Relaxed structures: C2/m Ga4GeO8(20-1) on Fdd2 Ba3P4(010)

4 cells of Ga4GeO8(20-1) on 2 of Ba3P4(010), with [010] along [001]; the film is strained by +2.8% and −4.0% in the plane and +0.4% along its normal. The learned potential PET-MAD placed the film on the substrate, for up to three pairs of terminations. DFT then relaxed up to 6 Å on each side of the interface, with the rest of the substrate held and the rest of the film rigid, and the same atoms of each slab alone.

The interface (30 Ba, 48 Ga, 12 Ge, 96 O and 40 P atoms), relaxed in r2SCAN+rVV10:
226
Lattice="6.1838 0 0 0 14.8237 0 0 0 53.76" pbc="T T F"
Ba 1.754 3.88 6.622
Ba 4.846 11.292 6.622
P 4.825 5.068 6.69
P 1.734 12.479 6.69
P 3.07 1.131 7.965
P 6.146 6.246 8.021
P 6.162 8.542 7.965
P 3.054 13.658 8.021
Ba 3.134 7.273 8.252
Ba 0.042 14.685 8.252
P 1.713 2.287 9.364
P 4.805 9.699 9.364
Ba 4.762 3.569 9.565
Ba 1.67 10.981 9.565
Ba 0.053 7.348 11.118
Ba 3.145 14.76 11.118
P 3.228 5.961 11.223
P 0.136 13.373 11.223
Ba 1.549 3.706 12.628
P 4.6 4.859 12.572
Ba 4.641 11.118 12.628
P 1.508 12.271 12.572
P 4.6 2.552 12.685
P 1.508 9.964 12.685
P 3.222 1.435 14.021
P 0.13 8.847 14.021
Ba 0.053 0.078 14.106
Ba 3.145 7.49 14.106
Ba 4.691 3.784 15.705
Ba 1.599 11.195 15.705
P 1.676 5.141 15.79
P 4.768 12.553 15.79
P 3.054 6.258 17.126
P 6.146 13.67 17.126
Ba 3.095 0 17.182
P 6.146 1.154 17.239
Ba 0.003 7.412 17.182
P 3.054 8.565 17.239
P 4.768 2.271 18.575
P 1.676 9.683 18.575
Ba 1.599 3.628 18.66
Ba 4.691 11.04 18.66
P 0.13 5.977 20.344
Ba 3.145 7.334 20.259
P 3.222 13.389 20.344
Ba 0.053 14.746 20.259
Ba 4.641 3.706 21.737
P 1.508 4.859 21.68
Ba 1.549 11.118 21.737
P 4.6 12.271 21.68
P 1.508 2.552 21.793
P 4.6 9.964 21.793
P 0.104 1.425 23.12
Ba 0.056 7.508 23.114
P 3.215 8.856 23.115
Ba 3.102 0.062 23.206
Ba 4.731 11.134 24.834
Ba 1.676 3.693 24.855
P 1.605 12.414 24.919
P 4.907 5.06 24.986
P 0.337 6.274 25.922
Ba 3.266 7.432 26.147
P 3.065 13.567 26.08
P 0.143 8.472 26.308
Ba 6.1 14.7 26.343
P 2.948 1.012 26.466
P 1.563 2.113 27.863
Ba 4.732 3.635 27.988
P 5.192 9.358 28.028
Ba 1.854 11.032 27.978
O 2.912 6.237 28.471
O 1.379 13.584 28.603
O 4.647 13.944 28.551
O 5.885 5.986 28.674
Ga 1.332 6.236 29.381
Ga 3.037 13.817 29.361
Ga 4.377 6.417 29.539
Ga 6.07 13.749 29.619
Ga 1.439 1.713 30.24
Ga 5.948 9.058 30.327
O 6.005 12.172 30.548
O 2.987 12.262 30.461
O 1.389 4.809 30.575
O 4.36 4.845 30.566
O 1.362 7.723 30.582
O 2.992 0.333 30.663
O 5.94 2.784 30.703
O 6.067 0.373 30.764
O 4.372 7.727 30.797
O 1.407 10.167 30.751
Ga 4.48 1.58 31.038
O 2.943 2.72 30.954
Ga 2.885 8.984 31.013
O 4.43 10.117 30.998
Ge 4.451 11.808 31.627
Ge 2.881 4.391 31.681
Ge 6.001 4.358 31.652
Ge 1.352 11.754 31.69
O 1.388 13.423 32.322
O 5.989 6.003 32.357
O 4.484 13.455 32.378
O 2.884 6.03 32.453
Ga 1.312 7.124 32.694
Ga 4.477 7.121 32.711
Ga 2.894 14.543 32.681
Ga 6.076 14.561 32.712
O 1.32 3.858 32.805
O 4.484 3.874 32.803
O 6.01 8.418 32.826
O 2.848 8.489 32.85
O 2.881 11.306 32.786
O 6.051 11.292 32.821
O 1.404 0.989 32.887
O 4.487 1.068 32.861
Ga 1.37 2.453 33.979
Ga 4.464 2.539 34.043
Ga 6.012 9.862 33.966
Ga 2.912 9.954 34.03
O 1.369 6.853 34.616
O 4.461 6.853 34.616
O 2.915 14.265 34.616
O 6.007 14.265 34.616
O 2.916 2.404 34.98
O 6.008 2.404 34.98
O 1.37 9.816 34.98
O 4.462 9.816 34.98
Ga 2.915 6.753 35.6
Ga 6.007 6.753 35.6
Ga 1.369 14.165 35.6
Ga 4.461 14.165 35.6
O 2.916 5.282 36.678
O 6.008 5.282 36.678
O 1.37 12.694 36.678
O 4.462 12.694 36.678
O 1.369 0.789 36.794
O 4.461 0.789 36.794
O 2.915 8.201 36.794
O 6.007 8.201 36.794
Ga 2.915 2.117 36.902
Ga 6.007 2.117 36.902
Ga 1.369 9.529 36.902
Ga 4.461 9.529 36.902
O 1.369 3.213 37.213
O 4.461 3.213 37.213
O 2.915 10.625 37.213
O 6.007 10.625 37.213
Ge 1.37 4.886 37.844
Ge 4.462 4.886 37.844
Ge 2.916 12.298 37.844
Ge 6.008 12.298 37.844
O 1.371 6.56 38.474
O 4.463 6.56 38.474
O 2.917 13.972 38.474
O 6.008 13.972 38.474
Ga 1.37 0.243 38.785
Ga 4.462 0.243 38.785
Ga 2.916 7.655 38.785
Ga 6.008 7.655 38.785
O 2.917 1.57 38.895
O 6.009 1.57 38.895
O 1.371 8.982 38.895
O 4.463 8.982 38.895
O 2.916 4.491 39.011
O 6.008 4.491 39.011
O 1.37 11.903 39.011
O 4.462 11.903 39.011
Ga 2.916 3.019 40.087
Ga 6.008 3.019 40.087
Ga 1.37 10.43 40.087
Ga 4.462 10.43 40.087
O 2.915 7.368 40.706
O 6.007 7.368 40.706
O 1.369 14.779 40.706
O 4.461 14.779 40.706
O 1.37 2.919 41.07
O 4.462 2.919 41.07
O 2.916 10.331 41.07
O 6.008 10.331 41.07
Ga 1.369 7.283 41.69
Ga 4.461 7.283 41.69
Ga 2.915 14.695 41.69
Ga 6.007 14.695 41.69
O 2.916 1.356 42.839
O 6.008 1.356 42.839
O 1.37 8.768 42.839
O 4.462 8.768 42.839
Ga 1.368 2.764 42.998
Ga 4.46 2.764 42.998
O 1.368 5.974 42.955
O 4.46 5.974 42.955
Ga 2.914 10.175 42.998
Ga 6.006 10.175 42.998
O 2.914 13.386 42.955
O 6.006 13.386 42.955
O 2.914 3.847 43.239
O 6.006 3.847 43.239
O 1.368 11.259 43.239
O 4.46 11.259 43.239
Ge 2.913 5.436 44.116
Ge 6.005 5.436 44.116
Ge 1.368 12.848 44.116
Ge 4.459 12.848 44.116
Ga 2.913 0.847 44.709
Ga 6.005 0.847 44.709
Ga 1.367 8.259 44.709
Ga 4.459 8.259 44.709
O 1.37 2.111 44.915
O 4.462 2.111 44.915
O 2.914 7.108 44.869
O 6.006 7.108 44.869
O 2.916 9.523 44.915
O 6.008 9.523 44.915
O 1.368 14.52 44.869
O 4.46 14.52 44.869
O 1.367 4.948 45.167
O 4.459 4.948 45.167
O 2.913 12.36 45.167
O 6.005 12.36 45.167
Ga 1.371 3.465 46.349
Ga 4.463 3.465 46.349
Ga 2.917 10.877 46.349
Ga 6.009 10.877 46.349
O 2.916 3.225 47.167
O 6.008 3.225 47.167
O 1.371 10.637 47.167
O 4.462 10.637 47.167

The strained slab of C2/m Ga4GeO8(20-1) alone (48 Ga, 12 Ge and 96 O atoms), relaxed in r2SCAN+rVV10:
156
Lattice="6.1838 0 0 0 14.8237 0 0 0 32" pbc="T T F"
O 2.922 6.532 6.689
O 6.014 6.532 6.689
O 1.375 13.944 6.689
O 4.468 13.944 6.689
Ga 1.375 6.295 7.502
Ga 4.468 6.295 7.501
Ga 2.922 13.707 7.501
Ga 6.013 13.707 7.501
O 1.375 4.811 8.682
O 4.467 4.811 8.682
O 2.921 12.223 8.681
O 6.013 12.223 8.682
O 2.922 0.231 8.934
O 6.013 0.231 8.934
O 1.376 7.643 8.935
O 4.467 7.643 8.935
O 2.921 2.647 8.987
O 6.013 2.647 8.987
O 1.375 10.058 8.987
O 4.467 10.058 8.986
Ga 1.375 1.495 9.133
Ga 4.467 1.495 9.133
Ga 2.921 8.907 9.133
Ga 6.013 8.907 9.133
Ge 2.921 4.322 9.731
Ge 6.013 4.322 9.73
Ge 1.375 11.734 9.73
Ge 4.467 11.734 9.73
O 2.921 5.912 10.607
O 6.013 5.912 10.607
O 1.375 13.324 10.607
O 4.467 13.324 10.607
Ga 1.375 6.992 10.847
Ga 4.467 6.992 10.847
Ga 2.921 14.404 10.847
Ga 6.013 14.404 10.847
O 1.375 3.785 10.893
O 4.468 3.785 10.893
O 2.921 11.197 10.893
O 6.014 11.197 10.893
O 1.376 0.99 11.005
O 4.468 0.99 11.005
O 2.922 8.401 11.005
O 6.014 8.402 11.005
Ga 1.376 2.475 12.155
Ga 4.468 2.475 12.155
Ga 2.922 9.886 12.155
Ga 6.014 9.887 12.155
O 1.375 6.835 12.774
O 4.467 6.835 12.774
O 2.921 14.247 12.774
O 6.013 14.247 12.774
O 2.922 2.386 13.138
O 6.014 2.386 13.138
O 1.376 9.798 13.138
O 4.468 9.798 13.138
Ga 2.921 6.736 13.757
Ga 6.013 6.736 13.757
Ga 1.375 14.147 13.757
Ga 4.467 14.147 13.757
O 2.922 5.264 14.836
O 6.014 5.264 14.836
O 1.376 12.676 14.836
O 4.468 12.676 14.836
O 1.375 0.771 14.951
O 4.467 0.771 14.951
O 2.921 8.183 14.951
O 6.013 8.183 14.951
Ga 2.921 2.099 15.059
Ga 6.013 2.099 15.059
Ga 1.375 9.511 15.059
Ga 4.467 9.511 15.059
O 1.375 3.195 15.37
O 4.467 3.195 15.37
O 2.921 10.607 15.37
O 6.013 10.607 15.37
Ge 1.376 4.868 16.001
Ge 4.468 4.868 16.001
Ge 2.922 12.28 16.001
Ge 6.014 12.28 16.001
O 1.377 6.542 16.632
O 4.468 6.542 16.632
O 2.923 13.954 16.632
O 6.014 13.954 16.632
Ga 1.376 0.225 16.942
Ga 4.468 0.225 16.942
Ga 2.922 7.637 16.942
Ga 6.014 7.637 16.942
O 2.923 1.552 17.052
O 6.015 1.552 17.052
O 1.377 8.964 17.052
O 4.469 8.964 17.052
O 2.922 4.474 17.168
O 6.014 4.474 17.168
O 1.376 11.886 17.168
O 4.468 11.886 17.168
Ga 2.922 3.001 18.244
Ga 6.014 3.001 18.244
Ga 1.376 10.413 18.244
Ga 4.468 10.413 18.244
O 2.921 7.35 18.863
O 6.013 7.35 18.863
O 1.375 14.762 18.863
O 4.467 14.762 18.863
O 1.376 2.901 19.227
O 4.468 2.901 19.227
O 2.922 10.313 19.227
O 6.014 10.313 19.227
Ga 1.375 7.265 19.848
Ga 4.467 7.265 19.848
Ga 2.921 14.677 19.848
Ga 6.013 14.677 19.848
O 2.922 1.339 20.996
O 6.014 1.339 20.996
O 1.376 8.75 20.996
O 4.468 8.75 20.996
O 1.374 5.956 21.112
O 4.466 5.956 21.112
O 2.92 13.368 21.112
O 6.012 13.368 21.112
Ga 1.374 2.746 21.156
Ga 4.466 2.746 21.156
Ga 2.92 10.158 21.156
Ga 6.012 10.158 21.156
O 2.92 3.83 21.396
O 6.012 3.83 21.396
O 1.374 11.241 21.396
O 4.466 11.241 21.396
Ge 2.919 5.418 22.274
Ge 6.011 5.418 22.274
Ge 1.373 12.83 22.274
Ge 4.465 12.83 22.274
Ga 2.919 0.829 22.866
Ga 6.011 0.829 22.866
Ga 1.373 8.241 22.866
Ga 4.465 8.241 22.866
O 2.92 7.091 23.026
O 6.012 7.091 23.026
O 1.374 14.502 23.026
O 4.466 14.502 23.026
O 1.376 2.093 23.073
O 4.468 2.093 23.073
O 2.922 9.505 23.073
O 6.014 9.505 23.073
O 1.373 4.93 23.324
O 4.465 4.93 23.324
O 2.919 12.342 23.324
O 6.011 12.342 23.324
Ga 1.377 3.447 24.506
Ga 4.469 3.447 24.506
Ga 2.923 10.859 24.506
Ga 6.015 10.859 24.506
O 2.922 3.207 25.324
O 6.014 3.207 25.324
O 1.377 10.619 25.324
O 4.468 10.619 25.324
